Relaxed surfaces of CuRhO2 (R-3m)

Miller indices refer to the conventional cell with roughly a = 3.1 Å, c = 17.1 Å. A slab's termination, or an adsorbate's site, needn't be the most stable one. Unless it was free, the lattice is the bulk crystal's, which may come from another functional.

A (01-12) slab with CO added as an adsorbate (1 C, 6 Cu, 13 O and 6 Rh atoms), relaxed in r2SCAN with the first 8 atoms held:
26
Lattice="-6.171 0 0 -3.0855 -5.9476 0 0 0 20.5325" pbc="T T F"
O -6.174 -3.326 6.038
O -3.088 -3.326 6.039
Rh -7.717 -4.499 6.496
Rh -4.631 -4.499 6.496
Cu -6.176 -1.638 6.653
Cu -3.086 -1.639 6.656
O -6.173 -5.8 7.009
O -3.089 -5.8 7.01
O -4.63 -4.156 8.458
O -7.716 -4.149 8.451
Rh -6.167 -5.364 9.011
Rh -3.095 -5.364 9.011
Cu -4.628 -2.379 8.99
Cu -1.547 -2.372 8.97
O -4.63 -0.615 9.563
O -1.545 -0.638 9.598
O -6.175 -4.9 11.007
O -3.087 -4.9 11.007
Cu -6.232 -3.103 11.327
Cu -3.029 -3.103 11.326
Rh -4.631 -0.263 11.513
Rh -1.545 -0.181 11.646
O -6.161 -1.435 11.987
O -3.101 -1.436 11.987
C -4.633 -5.628 13.406
O -4.638 -5.348 14.511

A (01-12) slab with H2O added as an adsorbate (6 Cu, 2 H, 13 O and 6 Rh atoms), relaxed in r2SCAN with the first 8 atoms held:
27
Lattice="-6.171 0 0 -3.0855 -5.9476 0 0 0 20.5325" pbc="T T F"
O -6.174 -3.326 6.038
O -3.088 -3.326 6.039
Rh -7.717 -4.499 6.496
Rh -4.631 -4.499 6.496
Cu -6.176 -1.638 6.653
Cu -3.086 -1.639 6.656
O -6.173 -5.8 7.009
O -3.089 -5.8 7.01
O -7.717 -4.158 8.458
O -4.631 -4.164 8.46
Rh -6.172 -5.373 9.013
Rh -3.091 -5.373 9.013
Cu -4.631 -2.396 9.009
Cu -1.547 -2.384 8.969
O -4.631 -0.634 9.572
O -1.546 -0.638 9.569
O -6.168 -4.948 11.02
O -3.096 -4.949 11.021
Cu -6.171 -3.164 11.395
Cu -3.094 -3.165 11.396
Rh -4.632 -0.288 11.536
Rh -1.547 -0.285 11.554
O -6.162 -1.477 12.035
O -3.102 -1.478 12.036
H -2.317 -0.701 13.746
O -1.552 -0.096 13.679
H -0.781 -0.689 13.766

A (01-12) slab (6 Cu, 12 O and 6 Rh atoms), relaxed in r2SCAN with the first 8 atoms held:
24
Lattice="-6.171 0 0 -3.0855 -5.9476 0 0 0 20.5325" pbc="T T F"
O -6.174 -3.326 6.038
O -3.088 -3.326 6.039
Rh -7.717 -4.499 6.496
Rh -4.631 -4.499 6.496
Cu -6.176 -1.638 6.653
Cu -3.086 -1.639 6.656
O -6.173 -5.8 7.009
O -3.089 -5.8 7.01
O -7.716 -4.165 8.46
O -4.631 -4.165 8.46
Rh -6.174 -5.373 9.016
Rh -3.088 -5.374 9.016
Cu -4.63 -2.4 9.018
Cu -1.546 -2.4 9.016
O -4.631 -0.635 9.572
O -1.545 -0.635 9.572
O -6.174 -4.946 11.022
O -3.088 -4.946 11.022
Cu -6.174 -3.158 11.372
Cu -3.088 -3.158 11.372
Rh -4.631 -0.299 11.536
Rh -1.546 -0.299 11.536
O -6.174 -1.473 11.993
O -3.088 -1.473 11.994
